Relaxed point defects in Cd4ZnTe5 (R3m)

Each is one defect in a periodic cell, named by the atoms that it adds and removes. Nearby atoms may have rearranged, and its site needn't be the most stable one. Unless it was free, the lattice is the bulk crystal's, which may come from another functional.

Sb in place of one Te atom (Cd64SbTe79Zn16, atomic moments summing to 0.6 μB), relaxed in r2SCAN+rVV10:
160
Lattice="-18.1708 0 0 -9.0854 -15.7364 0 -9.0854 5.2455 18.6466" pbc="T T T"
Cd -20.444 -11.802 0.012
Cd -15.893 -11.802 0.006
Cd -6.836 -11.819 0.005
Cd -18.168 -7.859 0.008
Cd -13.626 -7.866 0.005
Cd -9.089 -7.873 -0.001
Cd -4.543 -7.865 0.005
Cd -15.899 -3.909 0.006
Cd -11.359 -3.936 0.004
Cd -6.813 -3.932 0.003
Cd -13.643 -0.007 0.024
Cd -9.082 0.003 0.009
Te -22.719 -13.112 1.003
Te -18.171 -13.111 1.005
Te -13.626 -13.115 1.002
Te -9.093 -13.127 1.027
Te -20.442 -9.176 1.004
Te -15.901 -9.179 1.005
Te -11.359 -9.184 1.002
Te -6.814 -9.187 0.993
Te -18.174 -5.236 1.002
Te -13.634 -5.244 1.005
Te -9.085 -5.249 0.997
Te -4.534 -5.237 0.993
Te -15.913 -1.302 1.03
Te -11.356 -1.311 1.004
Te -6.809 -1.309 1.001
Te -2.27 -1.301 1.032
Cd -27.263 -13.105 3.829
Cd -22.721 -13.112 3.816
Cd -18.174 -13.11 3.819
Cd -13.628 -13.111 3.812
Cd -24.991 -9.181 3.809
Cd -20.446 -9.175 3.818
Cd -15.902 -9.175 3.817
Cd -11.36 -9.177 3.812
Cd -22.713 -5.239 3.809
Cd -18.175 -5.238 3.814
Cd -13.634 -5.242 3.815
Cd -9.088 -5.246 3.811
Cd -20.448 -1.308 3.835
Cd -15.898 -1.31 3.831
Cd -11.361 -1.309 3.82
Cd -6.815 -1.309 3.817
Te -27.263 -10.483 4.817
Te -22.721 -10.488 4.807
Te -18.176 -10.488 4.808
Te -13.632 -10.489 4.806
Te -24.986 -6.556 4.8
Te -20.446 -6.553 4.808
Te -15.907 -6.554 4.811
Te -11.361 -6.555 4.807
Te -22.722 -2.624 4.819
Te -18.176 -2.622 4.819
Te -13.629 -2.624 4.82
Te -9.089 -2.623 4.807
Te -20.45 1.316 4.822
Te -15.906 1.316 4.818
Te -11.363 1.314 4.809
Te -6.817 1.314 4.807
Zn -22.701 -10.499 7.445
Zn -18.158 -10.496 7.446
Zn -13.614 -10.499 7.442
Zn -24.969 -6.564 7.438
Zn -20.428 -6.562 7.447
Zn -15.89 -6.562 7.448
Zn -11.342 -6.561 7.444
Zn -9.072 -2.632 7.444
Zn -11.345 1.305 7.447
Zn -6.799 1.303 7.444
Zn -27.245 -10.495 7.453
Zn -22.702 -2.629 7.455
Zn -18.161 -2.627 7.454
Zn -13.617 -2.628 7.455
Zn -20.435 1.309 7.456
Zn -15.89 1.307 7.454
Te -29.519 -11.805 8.2
Te -24.977 -11.805 8.198
Te -20.433 -11.808 8.191
Te -15.887 -11.81 8.181
Te -27.245 -7.87 8.192
Te -22.705 -7.873 8.182
Te -18.162 -7.874 8.193
Te -13.616 -7.873 8.185
Te -24.978 -3.943 8.191
Te -20.433 -3.94 8.199
Te -15.892 -3.94 8.2
Te -11.347 -3.94 8.202
Te -22.705 -0.006 8.201
Te -18.165 -0.004 8.199
Te -13.619 -0.005 8.199
Te -9.075 -0.01 8.184
Cd -29.533 -11.807 11.018
Cd -24.983 -11.803 11.018
Cd -20.441 -11.786 11.014
Cd -15.907 -11.813 10.999
Cd -27.256 -7.86 11.009
Cd -22.722 -7.858 10.999
Cd -18.194 -7.878 11.016
Cd -13.615 -7.855 11
Cd -24.983 -3.931 11.01
Cd -20.438 -3.938 11.019
Cd -15.909 -3.938 11.017
Cd -11.359 -3.926 11.022
Cd -22.713 0.005 11.02
Cd -18.173 -0.002 11.017
Cd -13.629 0.006 11.018
Cd -9.086 -0.011 11.001
Te -29.53 -9.18 12.02
Te -24.992 -9.178 12.017
Te -20.47 -9.17 12.017
Te -15.897 -9.182 11.978
Te -18.174 -5.256 12.028
Te -27.261 -5.241 12.02
Te -22.72 -5.242 12.015
Te -13.635 -5.244 12.029
Te -24.989 -1.312 12.015
Te -20.445 -1.314 12.019
Te -15.901 -1.314 12.017
Te -11.362 -1.306 12.03
Te -22.721 2.626 12.027
Te -18.173 2.622 12.018
Te -13.627 2.626 12.023
Te -9.092 2.608 11.996
Cd -29.533 -9.171 14.829
Cd -24.985 -9.165 14.829
Cd -20.362 -9.163 14.847
Cd -15.932 -9.246 14.775
Cd -18.181 -5.269 14.845
Cd -13.655 -5.258 14.841
Cd -27.27 -5.231 14.832
Cd -22.728 -5.232 14.83
Cd -24.98 -1.327 14.827
Cd -20.438 -1.319 14.833
Cd -15.906 -1.312 14.83
Cd -11.357 -1.279 14.844
Cd -22.713 2.611 14.844
Cd -18.168 2.621 14.83
Cd -13.617 2.638 14.839
Cd -8.995 2.692 14.816
Te -31.818 -10.501 15.848
Te -27.262 -10.491 15.835
Te -22.698 -10.468 15.825
Te -29.545 -6.556 15.84
Te -15.923 -6.619 15.833
Te -25.007 -6.548 15.835
Te -20.477 -6.536 15.834
Te -27.271 -2.613 15.838
Te -22.715 -2.62 15.837
Te -18.168 -2.637 15.831
Te -13.633 -2.624 15.833
Te -24.968 1.277 15.838
Te -20.431 1.305 15.834
Te -15.891 1.315 15.831
Te -11.318 1.356 15.821
Sb -18.2 -10.512 15.857
Cd -18.177 -10.494 18.59
Cd -20.427 -6.564 18.644
Cd -11.348 1.341 18.641
Cd -13.612 5.243 18.644

Ge in place of one Te atom (Cd28GeTe34Zn7, charge +2), loosely relaxed in r2SCAN+rVV10:
70
Lattice="-9.0854 -7.8682 0 2.2714 -11.8023 0 0 -2.6227 18.6466" pbc="T T T"
Cd -6.805 -19.662 0.031
Cd -4.533 -15.769 0.004
Cd -0.042 -7.92 0.035
Cd -2.271 -11.832 0.068
Cd -6.813 -11.749 0.081
Cd -4.542 -7.888 0.054
Cd -2.28 -3.932 0.055
Te -6.815 -17.048 0.998
Te -4.557 -13.145 0.973
Te 0.026 -13.116 1.008
Te -2.286 -9.218 1.039
Te -4.546 -5.261 0.997
Te 0.004 -5.274 0.95
Te -6.819 -9.151 1.068
Cd -0.022 -5.237 3.747
Cd -6.816 -17.046 3.805
Cd -4.551 -13.117 3.772
Cd -0.001 -13.053 3.804
Cd -2.239 -9.191 3.843
Cd -4.605 -5.247 3.792
Cd -6.768 -9.128 3.874
Te -2.249 -14.405 4.715
Te -2.31 -6.536 4.725
Te -6.83 -14.407 4.756
Te -4.526 -10.506 4.784
Te 0.007 -2.6 4.788
Te -4.569 -18.335 4.889
Te 0.033 -10.476 4.881
Zn -0.018 -3.34 7.238
Zn -2.206 -14.208 7.299
Zn -2.407 -6.476 7.325
Zn -6.789 -14.344 7.369
Zn -4.515 -10.409 7.379
Zn -4.479 -18.223 7.528
Zn -0.001 -10.29 7.519
Te -4.438 -15.522 8.057
Te -0.083 -7.628 8.064
Te -6.755 -11.795 8.216
Te -2.235 -11.666 8.194
Te -4.569 -7.828 8.195
Te -2.36 -3.921 8.217
Ge -6.781 -18.413 8.439
Te -6.803 -17.328 10.894
Cd -4.36 -15.75 10.853
Cd -0.172 -7.92 10.856
Cd -6.835 -11.963 11.021
Cd -2.339 -11.857 10.989
Cd -4.493 -7.904 10.995
Cd -2.207 -4.111 11.033
Cd -6.821 -19.982 11.69
Te -2.261 -17.126 12.041
Te -4.554 -13.236 12.034
Te -0.141 -13.289 12.069
Te -6.676 -9.349 12.061
Te -2.277 -9.275 12.051
Te 0.038 -5.409 12.069
Cd -4.49 -13.138 14.842
Cd -2.272 -17.04 14.853
Cd -0.009 -13.232 14.899
Cd -6.783 -9.314 14.892
Cd -2.302 -9.156 14.864
Cd -0.064 -5.3 14.885
Cd -6.834 -17.056 15.549
Te -4.496 -18.46 15.807
Te -0.079 -10.585 15.832
Te -2.287 -14.474 15.899
Te -6.806 -14.354 15.88
Te -4.498 -10.55 15.881
Te -2.312 -6.579 15.881
Te 0.01 -2.684 15.859

Ge in place of one Te atom (Cd28GeTe34Zn7, charge +4), relaxed in r2SCAN+rVV10:
70
Lattice="-9.0854 -7.8682 0 2.2714 -11.8023 0 0 -2.6227 18.6466" pbc="T T T"
Cd 2.187 -11.82 0.147
Cd -2.313 -11.723 0.126
Cd -4.515 -7.857 0.147
Cd -2.32 -3.864 0.144
Cd -4.605 -15.765 0.156
Cd 0.029 -7.877 0.157
Cd -6.84 -11.786 0.764
Te -4.565 -5.234 1.03
Te -6.833 -17.078 1.097
Te -4.502 -13.151 1.083
Te -0.072 -13.083 1.081
Te -6.832 -9.088 1.078
Te -2.263 -9.145 1.084
Te -0.097 -5.263 1.084
Cd -4.549 -5.247 3.838
Cd -6.827 -17.035 3.912
Cd -4.523 -13.133 3.92
Cd -0.003 -13.102 3.898
Cd -2.289 -9.18 3.9
Cd -6.817 -9.136 3.91
Cd -0.032 -5.257 3.918
Te -4.54 -18.327 4.839
Te -6.82 -14.417 4.85
Te -2.252 -14.448 4.836
Te -4.559 -10.499 4.825
Te -0.01 -10.486 4.835
Te -2.299 -6.561 4.839
Te 0.006 -2.62 4.818
Zn -4.518 -18.343 7.441
Zn -2.249 -14.437 7.437
Zn -4.574 -10.468 7.432
Zn -0.034 -10.486 7.437
Zn -2.279 -6.574 7.441
Zn 0.017 -2.602 7.426
Zn -6.822 -14.426 7.46
Te -6.818 -19.643 8.143
Te -4.527 -15.732 8.168
Te -6.815 -11.807 8.178
Te -2.294 -11.822 8.159
Te -4.541 -7.869 8.176
Te 0 -7.875 8.18
Te -2.233 -3.943 8.174
Cd -6.84 -19.879 10.867
Cd -4.269 -15.889 10.893
Cd -2.042 -11.783 10.882
Cd -6.817 -11.557 10.913
Cd -0.235 -7.988 10.916
Cd -4.521 -7.868 10.93
Cd -2.352 -3.787 10.91
Te -6.796 -16.927 11.959
Te -4.633 -13.193 11.963
Te 0.117 -5.324 12.026
Te -2.102 -17.109 12.099
Te -2.378 -9.292 12.092
Te -6.802 -9.052 12.091
Te 0.044 -13.106 12.2
Ge -6.767 -14.457 13.277
Cd -6.874 -17.701 14.651
Cd -3.978 -12.772 14.658
Cd -0.625 -4.905 14.696
Cd -2.302 -17.074 14.891
Cd -2.368 -9.187 14.884
Cd -6.81 -9.103 14.883
Cd 0.016 -13.084 15.074
Te -2.27 -14.477 15.931
Te -4.627 -10.473 15.949
Te -2.328 -6.61 15.949
Te -4.561 -18.305 15.953
Te -9.015 -10.462 15.952
Te -0.095 -10.425 15.959

Ge in place of one Te atom (Cd28GeTe34Zn7, charge +3, atomic moments summing to 0.5 μB), relaxed in r2SCAN+rVV10:
70
Lattice="-9.0854 -7.8682 0 2.2714 -11.8023 0 0 -2.6227 18.6466" pbc="T T T"
Cd -4.578 -15.787 0.1
Cd 2.21 -11.83 0.132
Cd -2.288 -11.743 0.088
Cd -4.5 -7.885 0.08
Cd 0.039 -7.896 0.084
Cd -2.308 -3.896 0.111
Cd -6.826 -11.81 0.762
Te -4.553 -5.268 1.02
Te -6.821 -17.081 1.079
Te -4.479 -13.17 1.072
Te -0.051 -13.11 1.066
Te -2.246 -9.159 1.065
Te -6.81 -9.109 1.077
Te -0.084 -5.29 1.082
Cd -4.56 -5.247 3.829
Cd -6.836 -17.037 3.893
Cd -4.523 -13.134 3.911
Cd -0.002 -13.106 3.88
Cd -2.288 -9.179 3.881
Cd -6.817 -9.148 3.91
Cd -0.045 -5.26 3.915
Te -4.551 -18.335 4.832
Te -6.825 -14.416 4.835
Te -2.25 -14.446 4.834
Te -4.554 -10.501 4.831
Te -0.015 -10.49 4.835
Te -2.313 -6.564 4.842
Te -0.002 -2.624 4.827
Zn -4.541 -18.345 7.443
Zn -2.256 -14.432 7.446
Zn -0.045 -10.477 7.449
Zn -0.018 -2.598 7.445
Zn -6.84 -14.418 7.454
Zn -4.576 -10.475 7.45
Zn -2.307 -6.548 7.454
Te -4.54 -15.73 8.15
Te -6.831 -19.642 8.171
Te -6.835 -11.8 8.186
Te -2.298 -11.819 8.187
Te -4.558 -7.866 8.193
Te -0.026 -7.86 8.176
Te -2.26 -3.931 8.212
Cd -6.797 -19.86 10.923
Cd -4.381 -15.855 10.899
Cd -2.087 -11.769 10.946
Cd -0.181 -7.937 10.942
Cd -6.833 -11.671 10.956
Cd -4.528 -7.837 10.968
Cd -2.323 -3.848 10.985
Te -6.826 -17.021 11.927
Te -4.554 -13.162 11.94
Te 0.023 -5.284 12.029
Te -2.193 -17.066 12.097
Te -2.354 -9.239 12.085
Te -6.772 -9.124 12.073
Te 0.049 -13.097 12.155
Ge -6.697 -14.543 13.257
Cd -4.239 -13.026 14.731
Cd -0.543 -4.989 14.739
Cd -6.777 -17.189 14.771
Cd -2.27 -17.06 14.902
Cd -2.346 -9.285 14.886
Cd -6.814 -9.121 14.864
Cd 0.074 -13.035 14.993
Te -4.547 -18.317 15.919
Te -2.208 -14.442 15.906
Te -4.64 -10.565 15.9
Te 0.023 -10.384 15.907
Te -2.328 -6.674 15.93
Te 0.066 -2.613 15.948

Ge in place of one Te atom (Cd28GeTe34Zn7, charge +1, atomic moments summing to 0.5 μB), relaxed in r2SCAN+rVV10:
70
Lattice="-9.0854 -7.8682 0 2.2714 -11.8023 0 0 -2.6227 18.6466" pbc="T T T"
Cd -6.804 -19.662 0.025
Cd -4.535 -15.771 0.008
Cd -2.265 -11.821 0.048
Cd -4.535 -7.886 0.043
Cd -0.04 -7.921 0.039
Cd -6.817 -11.757 0.053
Cd -2.29 -3.934 0.052
Te -6.816 -17.051 1.017
Te -4.554 -13.138 0.971
Te 0.025 -13.113 1.016
Te -4.551 -5.266 1.026
Te 0.001 -5.272 0.957
Te -6.815 -9.157 1.063
Te -2.283 -9.217 1.066
Cd -6.813 -17.057 3.837
Cd -4.551 -13.108 3.784
Cd 0.003 -13.03 3.823
Cd -4.634 -5.251 3.839
Cd -0.022 -5.236 3.764
Cd -2.21 -9.196 3.889
Cd -6.764 -9.107 3.881
Te -2.244 -14.393 4.732
Te -2.314 -6.527 4.742
Te -6.827 -14.404 4.76
Te -4.525 -10.496 4.8
Te 0.013 -2.596 4.787
Te 0.051 -10.479 4.948
Te -4.586 -18.342 4.958
Zn -2.24 -14.184 7.339
Zn -0.014 -3.307 7.256
Zn -6.783 -14.384 7.393
Zn -4.516 -10.403 7.416
Zn -2.385 -6.48 7.363
Zn -4.581 -18.238 7.641
Zn 0.081 -10.321 7.627
Te -4.42 -15.536 8.059
Te -0.082 -7.646 8.067
Te -6.757 -11.811 8.217
Te -2.239 -11.648 8.2
Te -4.567 -7.823 8.189
Te -2.366 -3.902 8.205
Ge -6.798 -18.622 8.665
Cd -4.418 -15.743 10.849
Cd -0.102 -7.897 10.858
Cd -6.818 -20.134 11.033
Cd -6.81 -11.932 11.035
Cd -2.323 -11.85 10.988
Cd -4.498 -7.93 10.982
Cd -2.259 -4.073 11.03
Te -6.795 -17.29 11.09
Te -2.289 -17.135 12.016
Te -4.54 -13.223 12.04
Te -0.094 -13.247 12.026
Te -6.722 -9.313 12.026
Te -2.249 -9.248 12.03
Te 0.018 -5.364 12.04
Cd -2.268 -17.031 14.818
Cd 0.024 -13.203 14.838
Cd -4.489 -13.135 14.841
Cd -6.812 -9.292 14.84
Cd -2.309 -9.158 14.831
Cd -0.067 -5.297 14.847
Cd -6.833 -17.081 15.46
Te -4.486 -18.454 15.813
Te -0.087 -10.579 15.839
Te -2.257 -14.457 15.874
Te -6.812 -14.375 15.852
Te -4.52 -10.533 15.867
Te -2.312 -6.579 15.873
Te 0.009 -2.685 15.855

Ge in place of one Te atom (Cd64GeTe79Zn16, charge -2), relaxed in r2SCAN+rVV10:
160
Lattice="-18.1708 0 0 -9.0854 -15.7364 0 -9.0854 5.2455 18.6466" pbc="T T T"
Te -9.083 -13.168 1.005
Te -22.725 -13.126 0.987
Te -18.167 -13.111 0.999
Te -13.61 -13.118 0.988
Te -20.439 -9.183 0.998
Te -15.903 -9.179 0.998
Te -11.358 -9.191 0.994
Te -6.812 -9.194 0.994
Te -18.174 -5.227 0.985
Te -13.644 -5.238 0.991
Te -9.085 -5.245 0.983
Te -4.533 -5.24 0.994
Te -15.951 -1.282 1.001
Te -11.366 -1.305 0.995
Te -6.799 -1.301 0.993
Te -2.219 -1.279 1.001
Cd -27.257 -13.105 3.786
Cd -22.723 -13.118 3.792
Cd -18.171 -13.113 3.812
Cd -13.619 -13.116 3.794
Cd -24.988 -9.184 3.8
Cd -20.444 -9.178 3.81
Cd -15.9 -9.177 3.811
Cd -11.356 -9.183 3.801
Cd -22.712 -5.239 3.8
Cd -18.173 -5.233 3.79
Cd -13.633 -5.238 3.798
Cd -9.086 -5.245 3.793
Cd -20.448 -1.312 3.782
Cd -15.896 -1.312 3.783
Cd -11.361 -1.309 3.801
Cd -6.807 -1.308 3.8
Te -27.259 -10.489 4.818
Te -22.715 -10.497 4.807
Te -18.172 -10.49 4.814
Te -13.63 -10.495 4.811
Te -24.986 -6.558 4.798
Te -20.441 -6.554 4.806
Te -15.907 -6.552 4.807
Te -11.36 -6.557 4.797
Te -22.715 -2.623 4.816
Te -18.174 -2.618 4.812
Te -13.629 -2.622 4.815
Te -9.084 -2.623 4.797
Te -20.439 1.309 4.814
Te -15.905 1.31 4.814
Te -11.363 1.315 4.809
Te -6.81 1.315 4.81
Zn -22.7 -10.499 7.448
Zn -24.969 -6.565 7.435
Zn -20.427 -6.563 7.447
Zn -15.894 -6.563 7.449
Zn -11.342 -6.563 7.434
Zn -22.699 -2.628 7.449
Zn -18.158 -2.629 7.443
Zn -13.617 -2.627 7.448
Zn -9.07 -2.63 7.434
Zn -20.432 1.307 7.446
Zn -15.887 1.306 7.445
Zn -27.246 -10.497 7.451
Zn -18.166 -10.492 7.461
Zn -13.626 -10.497 7.454
Zn -11.347 1.313 7.451
Zn -6.806 1.314 7.453
Te -29.52 -11.808 8.205
Te -24.976 -11.809 8.205
Te -20.437 -11.807 8.212
Te -15.894 -11.806 8.213
Te -27.244 -7.871 8.191
Te -22.706 -7.873 8.184
Te -18.163 -7.87 8.21
Te -13.612 -7.867 8.181
Te -24.975 -3.944 8.19
Te -20.429 -3.94 8.207
Te -15.889 -3.939 8.207
Te -11.343 -3.941 8.188
Te -22.705 -0.005 8.206
Te -18.161 -0.006 8.204
Te -13.618 -0.005 8.208
Te -9.077 -0.014 8.18
Cd -29.549 -11.807 11.035
Cd -24.968 -11.802 11.033
Cd -27.256 -7.871 11.016
Cd -22.688 -7.881 11.012
Cd -13.645 -7.879 11.009
Cd -20.427 -3.951 11.037
Cd -24.979 -3.935 11.015
Cd -15.905 -3.946 11.035
Cd -11.355 -3.93 11.013
Cd -22.72 0.011 11.034
Cd -18.169 0 11.027
Cd -13.618 0.023 11.037
Cd -9.084 0.025 11.009
Cd -20.396 -11.773 11.055
Cd -15.946 -11.776 11.057
Cd -18.167 -7.917 11.053
Te -29.526 -9.176 12.016
Te -24.986 -9.172 12.016
Te -18.165 -5.265 12.039
Te -27.256 -5.247 12.017
Te -22.718 -5.249 12.018
Te -13.617 -5.249 12.015
Te -24.993 -1.32 12.016
Te -20.444 -1.317 12.023
Te -15.893 -1.312 12.022
Te -11.351 -1.315 12.016
Te -22.735 2.627 12.037
Te -18.172 2.626 12.02
Te -13.613 2.638 12.037
Te -20.459 -9.166 12.058
Te -15.873 -9.166 12.055
Te -9.089 2.595 12.056
Cd -29.543 -9.199 14.842
Cd -24.977 -9.187 14.841
Cd -27.255 -5.248 14.838
Cd -22.686 -5.25 14.844
Cd -13.633 -5.246 14.84
Cd -24.981 -1.301 14.842
Cd -20.437 -1.314 14.846
Cd -15.899 -1.304 14.845
Cd -11.364 -1.294 14.839
Cd -18.18 2.621 14.844
Cd -20.192 -9.312 14.942
Cd -16.128 -9.315 14.937
Cd -18.154 -5.297 14.877
Cd -22.772 2.636 14.874
Cd -13.593 2.666 14.876
Cd -9.107 2.887 14.94
Te -31.811 -10.468 15.816
Te -27.256 -10.49 15.832
Ge -18.158 -10.498 15.799
Te -22.701 -10.443 15.815
Te -29.522 -6.562 15.829
Te -24.984 -6.552 15.828
Te -20.455 -6.585 15.814
Te -15.862 -6.588 15.816
Te -27.263 -2.628 15.827
Te -22.716 -2.625 15.831
Te -18.167 -2.636 15.825
Te -13.628 -2.624 15.833
Te -25.039 1.3 15.811
Te -20.462 1.315 15.822
Te -15.895 1.322 15.822
Te -11.34 1.303 15.819
Cd -18.167 -10.48 18.309
Cd -29.54 -6.566 18.644
Cd -24.965 -6.563 18.643
Cd -20.392 -6.578 18.614
Cd -15.939 -6.582 18.616
Cd -27.256 -2.603 18.642
Cd -22.707 -2.617 18.643
Cd -18.169 -2.631 18.639
Cd -13.632 -2.619 18.645
Cd -20.451 1.316 18.637
Cd -15.892 1.32 18.637
Cd -24.986 1.367 18.611
Cd -11.36 1.368 18.619
Cd -22.756 5.216 18.616
Cd -18.168 5.24 18.645
Cd -13.579 5.225 18.615

Ge in place of one Te atom (Cd64GeTe79Zn16), relaxed in r2SCAN+rVV10:
160
Lattice="-18.1708 0 0 -9.0854 -15.7364 0 -9.0854 5.2455 18.6466" pbc="T T T"
Cd -20.451 -11.819 0.029
Cd -15.905 -11.801 0.007
Cd -11.35 -11.813 0.002
Cd -18.165 -7.856 0.024
Cd -13.623 -7.866 0.003
Cd -11.325 -3.968 0.011
Cd -15.886 -3.901 0.012
Cd -9.072 -0.01 0.004
Cd -13.632 -0.049 0.058
Te -6.788 -9.243 0.941
Te -4.476 -5.239 0.935
Te -22.726 -13.141 0.998
Te -18.172 -13.127 1.008
Te -13.637 -13.112 1.001
Te -9.108 -13.141 1.046
Te -20.439 -9.187 0.997
Te -15.896 -9.176 1.004
Te -11.349 -9.181 0.996
Te -9.04 -5.275 1
Te -18.167 -5.223 0.987
Te -13.619 -5.244 1.002
Te -11.332 -1.345 1.011
Te -6.799 -1.326 0.992
Te -2.253 -1.278 1.035
Te -15.922 -1.307 1.059
Cd -22.714 -13.125 3.811
Cd -18.169 -13.128 3.823
Cd -13.63 -13.115 3.81
Cd -24.981 -9.205 3.764
Cd -20.439 -9.185 3.809
Cd -15.893 -9.176 3.817
Cd -11.349 -9.167 3.809
Cd -9.07 -5.263 3.82
Cd -22.689 -5.249 3.758
Cd -18.168 -5.239 3.799
Cd -13.625 -5.247 3.814
Cd -20.443 -1.308 3.837
Cd -11.349 -1.327 3.826
Cd -6.814 -1.336 3.808
Cd -27.259 -13.112 3.852
Cd -15.89 -1.32 3.866
Te -27.252 -10.48 4.816
Te -22.712 -10.501 4.798
Te -18.165 -10.499 4.797
Te -13.618 -10.491 4.8
Te -24.955 -6.58 4.772
Te -20.434 -6.563 4.799
Te -15.901 -6.555 4.809
Te -11.354 -6.551 4.825
Te -22.711 -2.643 4.808
Te -18.175 -2.629 4.827
Te -13.616 -2.635 4.838
Te -9.082 -2.642 4.825
Te -20.451 1.313 4.829
Te -15.897 1.311 4.831
Te -11.358 1.299 4.81
Te -6.81 1.288 4.798
Zn -22.7 -10.5 7.435
Zn -18.156 -10.501 7.431
Zn -13.607 -10.498 7.432
Zn -24.966 -6.57 7.42
Zn -20.426 -6.566 7.437
Zn -15.888 -6.565 7.447
Zn -22.702 -2.636 7.446
Zn -11.346 1.304 7.448
Zn -6.8 1.291 7.431
Zn -27.242 -10.494 7.457
Zn -11.352 -6.555 7.469
Zn -18.163 -2.634 7.46
Zn -13.618 -2.63 7.474
Zn -9.082 -2.63 7.466
Zn -20.431 1.303 7.46
Zn -15.889 1.307 7.465
Te -15.877 -11.823 8.145
Te -29.516 -11.808 8.206
Te -24.971 -11.804 8.205
Te -20.427 -11.809 8.187
Te -27.248 -7.867 8.197
Te -22.704 -7.877 8.181
Te -18.159 -7.885 8.191
Te -13.625 -7.879 8.206
Te -24.981 -3.951 8.19
Te -20.436 -3.953 8.207
Te -15.895 -3.948 8.211
Te -11.359 -3.936 8.248
Te -22.705 -0.017 8.204
Te -18.162 -0.011 8.208
Te -13.618 -0.003 8.211
Te -9.078 -0.007 8.209
Cd -15.883 -11.856 10.944
Cd -29.529 -11.833 11.029
Cd -24.977 -11.805 11.025
Cd -20.433 -11.784 11.009
Cd -27.285 -7.867 11.02
Cd -22.747 -7.874 11.001
Cd -18.207 -7.912 11.015
Cd -13.636 -7.887 11.03
Cd -24.999 -3.95 11.01
Cd -20.441 -3.977 11.031
Cd -15.929 -3.958 11.029
Cd -22.697 -0.016 11.027
Cd -18.164 -0.021 11.028
Cd -13.634 0.009 11.03
Cd -9.09 -0.018 11.038
Cd -11.393 -3.929 11.081
Te -29.545 -9.206 12.033
Te -25.017 -9.18 12.025
Te -20.489 -9.176 12.029
Te -15.918 -9.248 11.983
Te -22.737 -5.26 12.027
Te -18.178 -5.298 12.045
Te -27.281 -5.247 12.04
Te -24.983 -1.328 12.018
Te -20.431 -1.35 12.023
Te -15.894 -1.333 12.027
Te -22.708 2.595 12.048
Te -18.158 2.604 12.025
Te -13.614 2.631 12.029
Te -9.07 2.628 12.006
Te -13.67 -5.278 12.065
Te -11.371 -1.293 12.073
Cd -16.039 -9.78 14.734
Cd -29.592 -9.209 14.844
Cd -25.065 -9.127 14.836
Cd -27.375 -5.196 14.849
Cd -22.796 -5.232 14.84
Cd -20.379 -1.442 14.833
Cd -25.014 -1.323 14.827
Cd -15.86 -1.342 14.844
Cd -18.057 2.596 14.837
Cd -13.522 2.712 14.849
Cd -8.651 3.064 14.769
Cd -20.369 -9.186 14.857
Cd -18.15 -5.4 14.869
Cd -13.786 -5.393 14.882
Cd -11.343 -1.104 14.893
Cd -22.553 2.469 14.871
Te -27.294 -10.517 15.834
Te -22.757 -10.405 15.824
Te -16.016 -6.996 15.791
Te -25.089 -6.51 15.841
Te -20.528 -6.536 15.836
Te -18.096 -2.742 15.821
Te -13.572 -2.677 15.791
Te -22.729 -2.61 15.835
Te -20.282 1.189 15.844
Te -24.916 1.294 15.839
Te -15.767 1.294 15.814
Te -11.086 1.625 15.771
Te -31.789 -10.633 15.875
Te -29.605 -6.59 15.857
Te -27.306 -2.574 15.853
Ge -18.41 -10.375 16.006
Cd -18.148 -10.492 18.555
Cd -15.939 -6.638 18.6
Cd -18.15 -2.648 18.637
Cd -13.617 -2.629 18.607
Cd -15.87 1.3 18.628
Cd -11.312 1.392 18.58
Cd -13.61 5.242 18.639
